Relaxed structures from a DFT study of BuPO3H2 adsorbed on bare Co(0001)

They can include metastable forms and reference structures, such as a clean host or a free molecule. Learned potentials proposed many of the starting structures, and made any amorphous part.

A slab (C4Co112H11O3P, net moment 200.2 μB), relaxed in r2SCAN+rVV10 with the first 56 atoms held:
131
Lattice="13.0347 0 0 -6.5174 11.2884 0 0 0 30" pbc="T T F"
Co 3.724 0.537 5
Co 10.242 0.537 5
Co -0.466 1.344 5
Co 6.052 1.344 5
Co 1.862 2.15 5
Co 8.38 2.15 5
Co 4.19 2.957 5
Co 10.707 2.957 5
Co 0 3.763 5
Co 6.517 3.763 5
Co 2.328 4.569 5
Co 8.845 4.569 5
Co -1.862 5.375 5
Co 4.655 5.375 5
Co 0.466 6.182 5
Co 6.983 6.182 5
Co -3.724 6.988 5
Co 2.793 6.988 5
Co -1.397 7.794 5
Co 5.121 7.794 5
Co 0.931 8.601 5
Co 7.448 8.601 5
Co -3.259 9.407 5
Co 3.259 9.407 5
Co -0.931 10.213 5
Co 5.586 10.213 5
Co -5.121 11.02 5
Co 1.397 11.02 5
Co 5.121 0.269 7.001
Co 11.638 0.269 7.001
Co 0.931 1.075 7.001
Co 7.448 1.075 7.001
Co 3.259 1.881 7.001
Co 9.776 1.881 7.001
Co -0.931 2.688 7.001
Co 5.586 2.688 7.001
Co 1.397 3.494 7.001
Co 7.914 3.494 7.001
Co 3.724 4.3 7.001
Co 10.242 4.3 7.001
Co -0.466 5.107 7.001
Co 6.052 5.107 7.001
Co 1.862 5.913 7.001
Co 8.38 5.913 7.001
Co -2.328 6.719 7.001
Co 4.19 6.719 7.001
Co 0 7.526 7.001
Co 6.517 7.526 7.001
Co -4.19 8.332 7.001
Co 2.328 8.332 7.001
Co -1.862 9.138 7.001
Co 4.655 9.138 7.001
Co 0.466 9.945 7.001
Co 6.983 9.945 7.001
Co -3.724 10.751 7.001
Co 2.793 10.751 7.001
Co 3.727 0.539 9.066
Co 10.249 0.545 9.064
Co -0.458 1.35 9.06
Co 6.064 1.356 9.056
Co 1.869 2.161 9.062
Co 8.388 2.158 9.065
Co 4.199 2.964 9.061
Co 10.716 2.962 9.064
Co 0.008 3.768 9.068
Co 6.526 3.771 9.066
Co 2.335 4.575 9.064
Co 8.853 4.576 9.058
Co -1.854 5.379 9.057
Co 4.661 5.383 9.064
Co 0.471 6.188 9.06
Co 6.987 6.186 9.059
Co -3.72 7.003 9.072
Co 2.799 6.996 9.063
Co -1.393 7.807 9.067
Co 5.127 7.803 9.059
Co 0.942 8.608 9.059
Co 7.464 8.609 9.075
Co -3.252 9.41 9.103
Co 3.265 9.416 9.065
Co -0.929 10.217 9.066
Co 5.592 10.22 9.059
Co -5.108 11.023 9.07
Co 1.405 11.029 9.061
Co 5.15 0.305 10.969
Co 11.643 0.281 10.989
Co 0.937 1.082 10.987
Co 7.459 1.077 10.995
Co 3.265 1.886 10.989
Co 9.781 1.885 10.99
Co -0.926 2.69 10.991
Co 5.587 2.7 10.992
Co 1.404 3.495 10.995
Co 7.918 3.495 10.989
Co 3.729 4.305 10.989
Co 10.24 4.297 10.986
Co -0.454 5.108 10.992
Co 6.054 5.111 10.989
Co 1.869 5.914 10.987
Co 8.381 5.911 10.981
Co -2.314 6.692 10.968
Co 4.189 6.723 10.987
Co 0.011 7.53 10.979
Co 6.515 7.528 10.982
Co 2.329 8.337 10.99
Co -1.807 9.136 11.043
Co 4.654 9.137 10.989
Co 0.475 9.957 10.986
Co 6.956 9.957 10.98
Co -3.729 10.801 11.037
Co 2.799 10.757 10.991
Co -4.217 8.301 11.061
O -3.21 9.404 12.615
H -0.99 10.561 13.234
H 2.435 0.459 13.581
H -1.189 5.345 13.772
H -0.857 7.839 13.823
H -3.162 7.001 14.035
P -2.932 9.974 14.006
O -1.455 10.475 14.108
O -3.917 11.146 14.34
H 0.397 5.793 14.397
C -0.674 5.847 14.599
C -1.142 7.288 14.729
C -2.651 7.372 14.932
C -3.193 8.767 15.282
H -4.274 8.734 15.446
H -0.88 5.278 15.51
H -0.626 7.782 15.56
H -2.944 6.703 15.747
H -2.734 9.16 16.194

A slab (C4Co112H11O3P, net moment 200.2 μB), relaxed in r2SCAN+rVV10 with the first 56 atoms held:
131
Lattice="13.0347 0 0 -6.5174 11.2884 0 0 0 30" pbc="T T F"
Co 3.724 0.537 5
Co 10.242 0.537 5
Co -0.466 1.344 5
Co 6.052 1.344 5
Co 1.862 2.15 5
Co 8.38 2.15 5
Co 4.19 2.957 5
Co 10.707 2.957 5
Co 0 3.763 5
Co 6.517 3.763 5
Co 2.328 4.569 5
Co 8.845 4.569 5
Co -1.862 5.375 5
Co 4.655 5.375 5
Co 0.466 6.182 5
Co 6.983 6.182 5
Co -3.724 6.988 5
Co 2.793 6.988 5
Co -1.397 7.794 5
Co 5.121 7.794 5
Co 0.931 8.601 5
Co 7.448 8.601 5
Co -3.259 9.407 5
Co 3.259 9.407 5
Co -0.931 10.213 5
Co 5.586 10.213 5
Co -5.121 11.02 5
Co 1.397 11.02 5
Co 5.121 0.269 7.001
Co 11.638 0.269 7.001
Co 0.931 1.075 7.001
Co 7.448 1.075 7.001
Co 3.259 1.881 7.001
Co 9.776 1.881 7.001
Co -0.931 2.688 7.001
Co 5.586 2.688 7.001
Co 1.397 3.494 7.001
Co 7.914 3.494 7.001
Co 3.724 4.3 7.001
Co 10.242 4.3 7.001
Co -0.466 5.107 7.001
Co 6.052 5.107 7.001
Co 1.862 5.913 7.001
Co 8.38 5.913 7.001
Co -2.328 6.719 7.001
Co 4.19 6.719 7.001
Co 0 7.526 7.001
Co 6.517 7.526 7.001
Co -4.19 8.332 7.001
Co 2.328 8.332 7.001
Co -1.862 9.138 7.001
Co 4.655 9.138 7.001
Co 0.466 9.945 7.001
Co 6.983 9.945 7.001
Co -3.724 10.751 7.001
Co 2.793 10.751 7.001
Co 3.726 0.541 9.072
Co 10.246 0.545 9.058
Co -0.452 1.348 9.072
Co 6.058 1.351 9.06
Co 1.867 2.15 9.072
Co 8.384 2.157 9.064
Co 4.198 2.965 9.059
Co 10.713 2.963 9.058
Co 0.006 3.773 9.059
Co 6.525 3.77 9.064
Co 2.336 4.577 9.059
Co 8.852 4.575 9.066
Co -1.855 5.381 9.066
Co 4.664 5.383 9.065
Co 0.473 6.189 9.064
Co 6.992 6.187 9.061
Co -3.716 6.988 9.057
Co 2.801 6.996 9.063
Co -1.391 7.8 9.06
Co 5.126 7.798 9.06
Co 0.937 8.608 9.064
Co 7.456 8.612 9.064
Co -3.255 9.419 9.068
Co 3.264 9.415 9.059
Co -0.921 10.218 9.062
Co 5.598 10.22 9.068
Co -5.115 11.029 9.101
Co 1.401 11.027 9.066
Co 5.128 0.272 10.989
Co 11.609 0.278 10.975
Co 7.452 1.08 10.991
Co 3.287 1.91 10.981
Co 9.777 1.894 10.987
Co -0.931 2.698 10.98
Co 5.599 2.688 10.99
Co 1.403 3.505 10.981
Co 7.918 3.498 10.991
Co 3.728 4.313 10.989
Co 10.243 4.306 10.99
Co -0.46 5.112 10.99
Co 6.057 5.109 10.991
Co 1.869 5.922 10.987
Co 8.378 5.912 10.996
Co -2.316 6.723 10.992
Co 4.196 6.725 10.99
Co 0.004 7.528 10.989
Co 6.524 7.522 10.987
Co -4.172 8.298 10.971
Co 2.328 8.336 10.988
Co -1.857 9.14 10.989
Co 4.654 9.136 10.981
Co 0.467 9.948 10.994
Co 6.954 9.906 11.033
Co -3.67 10.741 11.043
Co 2.789 10.749 10.989
Co 0.922 1.129 11.052
O -5.133 11 12.585
H 7.71 8.527 13.237
H 12.01 0.364 13.613
H -2.79 10.712 13.832
H 9.597 1 13.967
P -4.924 10.513 14.017
O -5.172 8.973 14.113
H 5.282 10.147 14.49
O -3.477 10.847 14.514
C 5.551 11.202 14.613
H 2.826 10.762 14.809
C 9.649 0.514 14.946
C 0.474 0.029 15.13
H 0.786 1.076 15.2
C 11.057 0.603 15.519
H 8.92 0.999 15.597
H 11.343 1.653 15.642
H -5.928 10.867 16.12
H 11.091 0.15 16.516

A slab (C4Co112H11O3P, net moment 200.2 μB), relaxed in r2SCAN+rVV10 with the first 56 atoms held:
131
Lattice="13.0347 0 0 -6.5174 11.2884 0 0 0 30" pbc="T T F"
Co 3.724 0.537 5
Co 10.242 0.537 5
Co -0.466 1.344 5
Co 6.052 1.344 5
Co 1.862 2.15 5
Co 8.38 2.15 5
Co 4.19 2.957 5
Co 10.707 2.957 5
Co 0 3.763 5
Co 6.517 3.763 5
Co 2.328 4.569 5
Co 8.845 4.569 5
Co -1.862 5.375 5
Co 4.655 5.375 5
Co 0.466 6.182 5
Co 6.983 6.182 5
Co -3.724 6.988 5
Co 2.793 6.988 5
Co -1.397 7.794 5
Co 5.121 7.794 5
Co 0.931 8.601 5
Co 7.448 8.601 5
Co -3.259 9.407 5
Co 3.259 9.407 5
Co -0.931 10.213 5
Co 5.586 10.213 5
Co -5.121 11.02 5
Co 1.397 11.02 5
Co 5.121 0.269 7.001
Co 11.638 0.269 7.001
Co 0.931 1.075 7.001
Co 7.448 1.075 7.001
Co 3.259 1.881 7.001
Co 9.776 1.881 7.001
Co -0.931 2.688 7.001
Co 5.586 2.688 7.001
Co 1.397 3.494 7.001
Co 7.914 3.494 7.001
Co 3.724 4.3 7.001
Co 10.242 4.3 7.001
Co -0.466 5.107 7.001
Co 6.052 5.107 7.001
Co 1.862 5.913 7.001
Co 8.38 5.913 7.001
Co -2.328 6.719 7.001
Co 4.19 6.719 7.001
Co 0 7.526 7.001
Co 6.517 7.526 7.001
Co -4.19 8.332 7.001
Co 2.328 8.332 7.001
Co -1.862 9.138 7.001
Co 4.655 9.138 7.001
Co 0.466 9.945 7.001
Co 6.983 9.945 7.001
Co -3.724 10.751 7.001
Co 2.793 10.751 7.001
Co 3.734 0.545 9.059
Co 10.248 0.545 9.066
Co -0.458 1.349 9.066
Co 6.061 1.353 9.066
Co 1.871 2.157 9.064
Co 8.387 2.157 9.063
Co 4.198 2.965 9.065
Co 10.716 2.958 9.057
Co 0.007 3.768 9.059
Co 6.523 3.768 9.065
Co 2.336 4.576 9.064
Co 8.851 4.58 9.066
Co -1.858 5.388 9.07
Co 4.662 5.384 9.063
Co 0.477 6.187 9.059
Co 6.995 6.188 9.065
Co -3.714 6.996 9.102
Co 2.8 6.996 9.067
Co -1.395 7.796 9.073
Co 5.122 7.803 9.056
Co 0.938 8.609 9.059
Co 7.463 8.605 9.066
Co -3.255 9.407 9.07
Co 3.264 9.415 9.065
Co -0.922 10.222 9.059
Co 5.592 10.219 9.059
Co -5.114 11.03 9.059
Co 1.404 11.028 9.065
Co 5.125 0.282 10.99
Co 11.64 0.275 10.99
Co 0.938 1.079 10.99
Co 7.453 1.079 10.993
Co 3.267 1.889 10.988
Co 9.775 1.882 10.996
Co -0.919 2.69 10.992
Co 5.595 2.698 10.993
Co 1.405 3.494 10.988
Co 7.92 3.494 10.993
Co 3.728 4.305 10.991
Co 10.258 4.267 10.97
Co -0.457 5.105 10.98
Co 6.052 5.113 10.994
Co 1.869 5.917 10.99
Co 8.348 5.875 11.033
Co 4.192 6.718 10.997
Co 0.012 7.531 10.982
Co 6.484 7.537 10.966
Co 2.335 8.338 10.99
Co -4.207 8.381 11.046
Co -1.835 9.168 10.976
Co 4.658 9.15 10.992
Co 0.478 9.948 10.99
Co 6.983 9.951 10.979
Co -3.717 10.761 10.98
Co 2.798 10.757 10.991
Co -2.271 6.708 11.055
O -3.725 6.98 12.572
H 6.844 6.614 13.449
H 9.228 4.523 13.548
H -3.2 9.275 13.739
P 8.93 6.609 14.005
H 4.078 0.331 14.139
O 7.397 6.824 14.237
O 9.341 5.13 14.313
C -3.442 9.129 14.8
H -4.492 9.413 14.916
H -2.207 7.357 15.108
C 3.814 0.211 15.194
C -3.262 7.648 15.162
H 2.783 0.553 15.313
H -1.508 9.734 15.507
C -2.551 10.048 15.626
H 4.458 0.871 15.777
H -3.616 7.421 16.171
H -2.791 9.938 16.689

A slab (C4Co112H11O3P, net moment 200.2 μB), relaxed in r2SCAN+rVV10 with the first 56 atoms held:
131
Lattice="13.0347 0 0 -6.5174 11.2884 0 0 0 30" pbc="T T F"
Co 3.724 0.537 5
Co 10.242 0.537 5
Co -0.466 1.344 5
Co 6.052 1.344 5
Co 1.862 2.15 5
Co 8.38 2.15 5
Co 4.19 2.957 5
Co 10.707 2.957 5
Co 0 3.763 5
Co 6.517 3.763 5
Co 2.328 4.569 5
Co 8.845 4.569 5
Co -1.862 5.375 5
Co 4.655 5.375 5
Co 0.466 6.182 5
Co 6.983 6.182 5
Co -3.724 6.988 5
Co 2.793 6.988 5
Co -1.397 7.794 5
Co 5.121 7.794 5
Co 0.931 8.601 5
Co 7.448 8.601 5
Co -3.259 9.407 5
Co 3.259 9.407 5
Co -0.931 10.213 5
Co 5.586 10.213 5
Co -5.121 11.02 5
Co 1.397 11.02 5
Co 5.121 0.269 7.001
Co 11.638 0.269 7.001
Co 0.931 1.075 7.001
Co 7.448 1.075 7.001
Co 3.259 1.881 7.001
Co 9.776 1.881 7.001
Co -0.931 2.688 7.001
Co 5.586 2.688 7.001
Co 1.397 3.494 7.001
Co 7.914 3.494 7.001
Co 3.724 4.3 7.001
Co 10.242 4.3 7.001
Co -0.466 5.107 7.001
Co 6.052 5.107 7.001
Co 1.862 5.913 7.001
Co 8.38 5.913 7.001
Co -2.328 6.719 7.001
Co 4.19 6.719 7.001
Co 0 7.526 7.001
Co 6.517 7.526 7.001
Co -4.19 8.332 7.001
Co 2.328 8.332 7.001
Co -1.862 9.138 7.001
Co 4.655 9.138 7.001
Co 0.466 9.945 7.001
Co 6.983 9.945 7.001
Co -3.724 10.751 7.001
Co 2.793 10.751 7.001
Co 3.733 0.545 9.06
Co 10.25 0.544 9.064
Co -0.457 1.349 9.066
Co 6.06 1.352 9.065
Co 1.869 2.155 9.065
Co 8.387 2.158 9.059
Co 4.196 2.964 9.064
Co 10.715 2.961 9.057
Co 0.006 3.768 9.057
Co 6.521 3.768 9.06
Co 2.335 4.575 9.063
Co 8.85 4.583 9.073
Co -1.859 5.39 9.071
Co 4.661 5.384 9.06
Co 0.477 6.188 9.056
Co 6.998 6.189 9.07
Co -3.714 6.99 9.106
Co 2.801 6.996 9.066
Co -1.396 7.797 9.073
Co 5.122 7.802 9.056
Co 0.939 8.61 9.057
Co 7.462 8.605 9.064
Co -3.254 9.409 9.068
Co 3.266 9.415 9.064
Co -0.922 10.222 9.059
Co 5.593 10.219 9.06
Co -5.115 11.03 9.061
Co 1.405 11.028 9.064
Co 5.122 0.281 10.989
Co 11.644 0.272 10.991
Co 0.938 1.075 10.996
Co 7.452 1.077 10.989
Co 3.265 1.886 10.989
Co 9.776 1.88 10.988
Co -0.918 2.688 10.988
Co 5.59 2.696 10.989
Co 1.404 3.493 10.987
Co 7.914 3.494 10.983
Co 3.726 4.305 10.99
Co 10.256 4.274 10.973
Co -0.458 5.106 10.974
Co 6.049 5.114 10.987
Co 1.868 5.916 10.986
Co 4.193 6.718 10.996
Co 0.012 7.534 10.977
Co 6.484 7.538 10.969
Co 2.337 8.338 10.987
Co -4.202 8.376 11.031
Co -1.838 9.169 10.98
Co 4.661 9.15 10.992
Co 0.478 9.949 10.988
Co 6.988 9.948 10.985
Co -3.721 10.757 10.986
Co 2.799 10.756 10.99
Co 8.351 5.883 11.062
Co -2.28 6.721 11.057
O -3.745 6.971 12.646
H 6.816 6.487 13.296
H -4.596 9.383 13.364
H -1.441 5.907 13.61
H 1.007 5.745 14.045
P 8.684 7.33 14.004
H 0.514 7.434 13.955
O 7.262 6.697 14.155
O -4.41 8.883 14.196
C 0.404 6.513 14.536
C -1.055 6.095 14.622
H -1.798 8.112 14.807
H -1.145 5.145 15.161
C -1.914 7.147 15.313
H 9.507 5.672 15.441
C -3.402 6.757 15.388
H 0.826 6.691 15.529
H -3.895 7.181 16.267
H -1.549 7.298 16.332

The free adsorbate (C4H11O3P), relaxed in r2SCAN+rVV10:
19
C4H11O3P
C 1.465 -2.357 0.061
C 0.977 -0.922 0.206
C -0.529 -0.853 0.435
C -1.066 0.549 0.731
P -0.832 1.704 -0.622
O -1.04 1.187 -1.98
O -1.796 2.889 -0.155
O 0.633 2.338 -0.425
H 1.252 -2.936 0.962
H 0.971 -2.853 -0.776
H 2.541 -2.398 -0.115
H 1.233 -0.361 -0.698
H 1.497 -0.43 1.035
H -1.045 -1.252 -0.443
H -0.792 -1.501 1.277
H -2.142 0.513 0.914
H -0.601 0.977 1.624
H -1.899 3.563 -0.835
H 1.176 2.143 -1.197

A slab (C4Co112H11O3P, net moment 186.5 μB), relaxed in rev-vdW-DF2 with the first 56 atoms held:
131
Lattice="13.0856 0 0 -6.5428 11.3324 0 0 0 30.117" pbc="T T F"
Co 3.738 0.539 5.019
Co 10.282 0.539 5.019
Co -0.468 1.349 5.019
Co 6.076 1.349 5.019
Co 1.869 2.158 5.019
Co 8.413 2.158 5.019
Co 4.206 2.969 5.019
Co 10.749 2.969 5.019
Co 0 3.778 5.019
Co 6.542 3.778 5.019
Co 2.337 4.587 5.019
Co 8.879 4.587 5.019
Co -1.869 5.396 5.019
Co 4.673 5.396 5.019
Co 0.468 6.206 5.019
Co 7.01 6.206 5.019
Co -3.739 7.015 5.019
Co 2.804 7.015 5.019
Co -1.402 7.824 5.019
Co 5.141 7.824 5.019
Co 0.935 8.634 5.019
Co 7.477 8.634 5.019
Co -3.272 9.444 5.019
Co 3.272 9.444 5.019
Co -0.935 10.253 5.019
Co 5.608 10.253 5.019
Co -5.141 11.063 5.019
Co 1.402 11.063 5.019
Co 5.141 0.27 7.028
Co 11.683 0.27 7.028
Co 0.935 1.079 7.028
Co 7.477 1.079 7.028
Co 3.272 1.888 7.028
Co 9.814 1.888 7.028
Co -0.935 2.698 7.028
Co 5.608 2.698 7.028
Co 1.402 3.508 7.028
Co 7.945 3.508 7.028
Co 3.738 4.317 7.028
Co 10.282 4.317 7.028
Co -0.468 5.127 7.028
Co 6.076 5.127 7.028
Co 1.869 5.936 7.028
Co 8.413 5.936 7.028
Co -2.337 6.745 7.028
Co 4.206 6.745 7.028
Co 0 7.555 7.028
Co 6.542 7.555 7.028
Co -4.206 8.364 7.028
Co 2.337 8.364 7.028
Co -1.869 9.174 7.028
Co 4.673 9.174 7.028
Co 0.468 9.984 7.028
Co 7.01 9.984 7.028
Co -3.739 10.793 7.028
Co 2.804 10.793 7.028
Co 3.738 0.538 9.074
Co 10.288 0.541 9.077
Co -0.46 1.349 9.072
Co 6.088 1.356 9.066
Co 1.876 2.162 9.076
Co 8.421 2.16 9.077
Co 4.214 2.97 9.072
Co 10.758 2.967 9.076
Co 0.008 3.777 9.078
Co 6.551 3.78 9.077
Co 2.344 4.588 9.077
Co 8.887 4.587 9.073
Co -1.861 5.394 9.069
Co 4.679 5.398 9.076
Co 0.474 6.206 9.073
Co 7.015 6.205 9.074
Co -3.735 7.021 9.082
Co 2.81 7.016 9.076
Co -1.396 7.832 9.079
Co 5.146 7.826 9.073
Co 0.944 8.636 9.072
Co 7.489 8.634 9.082
Co -3.264 9.441 9.089
Co 3.277 9.446 9.077
Co -0.93 10.248 9.077
Co 5.613 10.254 9.071
Co -5.128 11.064 9.082
Co 1.41 11.066 9.073
Co 5.173 0.308 10.988
Co 11.688 0.278 11.019
Co 0.942 1.086 11.021
Co 7.487 1.081 11.026
Co 3.279 1.895 11.018
Co 9.821 1.89 11.022
Co -0.927 2.699 11.021
Co 5.613 2.707 11.023
Co 1.413 3.505 11.025
Co 7.951 3.507 11.022
Co 3.746 4.319 11.022
Co 10.286 4.312 11.018
Co -0.455 5.124 11.02
Co 6.08 5.131 11.021
Co 1.877 5.936 11.02
Co 8.415 5.928 11.016
Co -2.321 6.715 11
Co 4.208 6.748 11.021
Co 0.013 7.556 11.013
Co 6.54 7.553 11.015
Co 2.338 8.367 11.021
Co 4.672 9.173 11.02
Co 0.48 9.993 11.017
Co 6.985 9.992 11.007
Co -3.737 10.824 11.044
Co 2.809 10.796 11.022
Co -4.224 8.341 11.052
Co -1.829 9.172 11.052
O -3.175 9.5 12.683
H -0.909 10.73 13.252
H 2.573 0.594 13.517
H -1.424 5.386 13.931
H -0.926 7.861 13.923
P -2.861 10.136 14.051
O -1.347 10.574 14.142
H -3.295 7.18 14.228
O 2.735 0.04 14.328
H 0.204 5.735 14.544
C -0.868 5.871 14.751
C -1.229 7.35 14.855
C -2.726 7.553 15.098
C -3.156 9.001 15.403
H -4.237 9.053 15.608
H -1.107 5.333 15.682
H -0.652 7.827 15.666
H -3.041 6.938 15.957
H -2.63 9.402 16.285

A slab (C4Co112H11O3P, net moment 188.7 μB), relaxed in vdW-DF2 with the first 56 atoms held:
131
Lattice="13.4975 0 0 -6.7487 11.6892 0 0 0 31.065" pbc="T T F"
Co 3.856 0.556 5.177
Co 10.606 0.556 5.177
Co -0.483 1.392 5.177
Co 6.267 1.392 5.177
Co 1.928 2.226 5.177
Co 8.678 2.226 5.177
Co 4.339 3.062 5.177
Co 11.087 3.062 5.177
Co 0 3.897 5.177
Co 6.748 3.897 5.177
Co 2.411 4.731 5.177
Co 9.159 4.731 5.177
Co -1.928 5.566 5.177
Co 4.82 5.566 5.177
Co 0.482 6.402 5.177
Co 7.231 6.402 5.177
Co -3.856 7.236 5.177
Co 2.892 7.236 5.177
Co -1.447 8.071 5.177
Co 5.303 8.071 5.177
Co 0.964 8.906 5.177
Co 7.712 8.906 5.177
Co -3.375 9.741 5.177
Co 3.375 9.741 5.177
Co -0.964 10.576 5.177
Co 5.784 10.576 5.177
Co -5.303 11.411 5.177
Co 1.447 11.411 5.177
Co 5.303 0.279 7.249
Co 12.051 0.279 7.249
Co 0.964 1.113 7.249
Co 7.712 1.113 7.249
Co 3.375 1.948 7.249
Co 10.123 1.948 7.249
Co -0.964 2.783 7.249
Co 5.784 2.783 7.249
Co 1.447 3.618 7.249
Co 8.195 3.618 7.249
Co 3.856 4.453 7.249
Co 10.606 4.453 7.249
Co -0.483 5.288 7.249
Co 6.267 5.288 7.249
Co 1.928 6.123 7.249
Co 8.677 6.123 7.249
Co -2.411 6.957 7.249
Co 4.339 6.957 7.249
Co 0 7.793 7.249
Co 6.748 7.793 7.249
Co -4.339 8.628 7.249
Co 2.411 8.628 7.249
Co -1.928 9.462 7.249
Co 4.82 9.462 7.249
Co 0.483 10.298 7.249
Co 7.231 10.298 7.249
Co -3.856 11.133 7.249
Co 2.892 11.133 7.249
Co 6.283 1.401 9.349
Co 3.852 0.552 9.366
Co 10.615 0.557 9.366
Co -0.471 1.391 9.361
Co 1.936 2.231 9.363
Co 8.69 2.229 9.365
Co 4.35 3.064 9.359
Co 11.1 3.061 9.365
Co 0.01 3.897 9.367
Co 6.761 3.9 9.366
Co 2.419 4.733 9.366
Co 9.17 4.729 9.362
Co -1.916 5.565 9.36
Co 4.829 5.568 9.365
Co 0.489 6.402 9.361
Co 7.238 6.401 9.362
Co -3.846 7.233 9.356
Co 2.9 7.237 9.364
Co -1.44 8.083 9.373
Co 5.308 8.072 9.362
Co 0.976 8.906 9.36
Co 7.717 8.908 9.357
Co -3.362 9.745 9.393
Co 3.383 9.743 9.366
Co -0.959 10.565 9.368
Co 5.793 10.578 9.362
Co -5.282 11.41 9.377
Co 1.457 11.415 9.36
Co 5.348 0.327 11.312
Co -4.366 8.588 11.336
Co 12.063 0.284 11.364
Co 0.977 1.119 11.366
Co 7.729 1.116 11.37
Co 10.134 1.95 11.365
Co 3.387 1.963 11.356
Co -0.952 2.784 11.365
Co 5.793 2.795 11.368
Co 1.458 3.618 11.37
Co 8.204 3.616 11.366
Co 10.614 4.448 11.363
Co 3.864 4.455 11.367
Co -0.471 5.29 11.364
Co 6.272 5.29 11.365
Co 1.935 6.124 11.365
Co 8.68 6.109 11.359
Co -2.404 6.939 11.351
Co 4.34 6.959 11.365
Co 0.011 7.797 11.357
Co 6.741 7.787 11.359
Co 2.414 8.63 11.364
Co -1.902 9.462 11.424
Co 4.822 9.464 11.365
Co 0.503 10.309 11.355
Co 7.22 10.294 11.357
Co 2.902 11.137 11.367
Co -3.85 11.155 11.426
O -2.993 10.145 13.316
H -0.608 11.356 13.848
H 3.128 0.945 14.244
H -1.495 5.875 14.526
H -0.774 8.3 14.541
P -2.574 10.745 14.654
O -1.012 11.119 14.717
H -3.196 7.822 14.946
O 3.319 0.372 15.016
H 0.169 6.06 15.079
C -0.871 6.287 15.325
C -1.088 7.805 15.467
C -2.56 8.15 15.775
C -2.846 9.649 16.072
H -1.123 5.763 16.252
H -0.446 8.2 16.262
H -3.892 9.784 16.357
H -2.883 7.587 16.657
H -2.227 10.016 16.895

The free adsorbate (C4H11O3P), relaxed in rev-vdW-DF2:
19
C4H11O3P
C 2.958 0.605 0.289
C 1.822 -0.409 0.17
C 0.456 0.258 -0.005
C -0.682 -0.762 -0.118
P -2.287 0.005 -0.39
O -2.463 0.88 -1.569
O -3.277 -1.274 -0.362
O -2.552 0.76 1.018
H 3.017 1.239 -0.609
H 2.807 1.268 1.154
H 3.93 0.109 0.413
H 1.8 -1.052 1.067
H 2.01 -1.08 -0.685
H 0.263 0.928 0.849
H 0.467 0.893 -0.906
H -0.518 -1.445 -0.968
H -0.755 -1.384 0.789
H -4.004 -1.151 -0.998
H -2.994 1.613 0.862

The free adsorbate (C4H11O3P), relaxed in vdW-DF2:
19
C4H11O3P
C 2.989 0.603 0.29
C 1.837 -0.411 0.174
C 0.465 0.27 -0.007
C -0.686 -0.756 -0.121
P -2.31 0.012 -0.403
O -2.488 0.891 -1.588
O -3.297 -1.292 -0.377
O -2.587 0.762 1.025
H 3.053 1.227 -0.605
H 2.843 1.264 1.148
H 3.949 0.098 0.416
H 1.811 -1.043 1.069
H 2.021 -1.08 -0.674
H 0.275 0.936 0.84
H 0.482 0.895 -0.905
H -0.517 -1.435 -0.962
H -0.759 -1.367 0.783
H -4.039 -1.183 -0.993
H -3.044 1.608 0.891

A slab (Co112, net moment 188.7 μB), relaxed in vdW-DF2 with the first 56 atoms held:
112
Lattice="13.4975 0 0 -6.7487 11.6892 0 0 0 31.065" pbc="T T F"
Co 3.856 0.556 5.177
Co 10.606 0.556 5.177
Co -0.483 1.392 5.177
Co 6.267 1.392 5.177
Co 1.928 2.226 5.177
Co 8.678 2.226 5.177
Co 4.339 3.062 5.177
Co 11.087 3.062 5.177
Co 0 3.897 5.177
Co 6.748 3.897 5.177
Co 2.411 4.731 5.177
Co 9.159 4.731 5.177
Co -1.928 5.566 5.177
Co 4.82 5.566 5.177
Co 0.482 6.402 5.177
Co 7.231 6.402 5.177
Co -3.856 7.236 5.177
Co 2.892 7.236 5.177
Co -1.447 8.071 5.177
Co 5.303 8.071 5.177
Co 0.964 8.906 5.177
Co 7.712 8.906 5.177
Co -3.375 9.741 5.177
Co 3.375 9.741 5.177
Co -0.964 10.576 5.177
Co 5.784 10.576 5.177
Co -5.303 11.411 5.177
Co 1.447 11.411 5.177
Co 5.303 0.279 7.249
Co 12.051 0.279 7.249
Co 0.964 1.113 7.249
Co 7.712 1.113 7.249
Co 3.375 1.948 7.249
Co 10.123 1.948 7.249
Co -0.964 2.783 7.249
Co 5.784 2.783 7.249
Co 1.447 3.618 7.249
Co 8.195 3.618 7.249
Co 3.856 4.453 7.249
Co 10.606 4.453 7.249
Co -0.483 5.288 7.249
Co 6.267 5.288 7.249
Co 1.928 6.123 7.249
Co 8.677 6.123 7.249
Co -2.411 6.957 7.249
Co 4.339 6.957 7.249
Co 0 7.793 7.249
Co 6.748 7.793 7.249
Co -4.339 8.628 7.249
Co 2.411 8.628 7.249
Co -1.928 9.462 7.249
Co 4.82 9.462 7.249
Co 0.483 10.298 7.249
Co 7.231 10.298 7.249
Co -3.856 11.133 7.249
Co 2.892 11.133 7.249
Co 3.866 0.558 9.365
Co 10.616 0.557 9.364
Co -0.471 1.392 9.364
Co 6.278 1.394 9.362
Co 1.938 2.227 9.364
Co 8.688 2.228 9.364
Co 4.348 3.062 9.364
Co 11.098 3.062 9.364
Co 0.01 3.897 9.364
Co 6.759 3.898 9.364
Co 2.42 4.732 9.364
Co 9.17 4.732 9.364
Co -1.918 5.567 9.364
Co 4.83 5.567 9.364
Co 0.491 6.403 9.364
Co 7.24 6.402 9.364
Co -3.848 7.236 9.363
Co 2.901 7.237 9.364
Co -1.438 8.072 9.366
Co 5.311 8.072 9.364
Co 0.973 8.907 9.364
Co 7.721 8.906 9.364
Co -3.365 9.741 9.368
Co 3.383 9.742 9.364
Co -0.955 10.577 9.365
Co 5.795 10.576 9.364
Co -5.292 11.411 9.367
Co 1.456 11.412 9.364
Co 5.313 0.282 11.362
Co 12.061 0.28 11.362
Co 0.974 1.115 11.363
Co 7.723 1.117 11.36
Co 10.134 1.95 11.362
Co 3.384 1.951 11.361
Co -0.954 2.784 11.362
Co 5.794 2.787 11.36
Co 1.455 3.62 11.362
Co 8.204 3.619 11.361
Co 3.864 4.455 11.362
Co 10.615 4.454 11.361
Co -0.474 5.29 11.362
Co 6.274 5.29 11.361
Co 1.935 6.125 11.362
Co 8.684 6.122 11.361
Co -2.403 6.959 11.362
Co 4.344 6.96 11.362
Co 0.008 7.795 11.362
Co 6.754 7.793 11.361
Co -4.332 8.627 11.364
Co 2.418 8.63 11.361
Co -1.921 9.466 11.365
Co 4.828 9.464 11.361
Co 0.491 10.3 11.361
Co 7.239 10.298 11.363
Co -3.846 11.134 11.365
Co 2.902 11.135 11.361
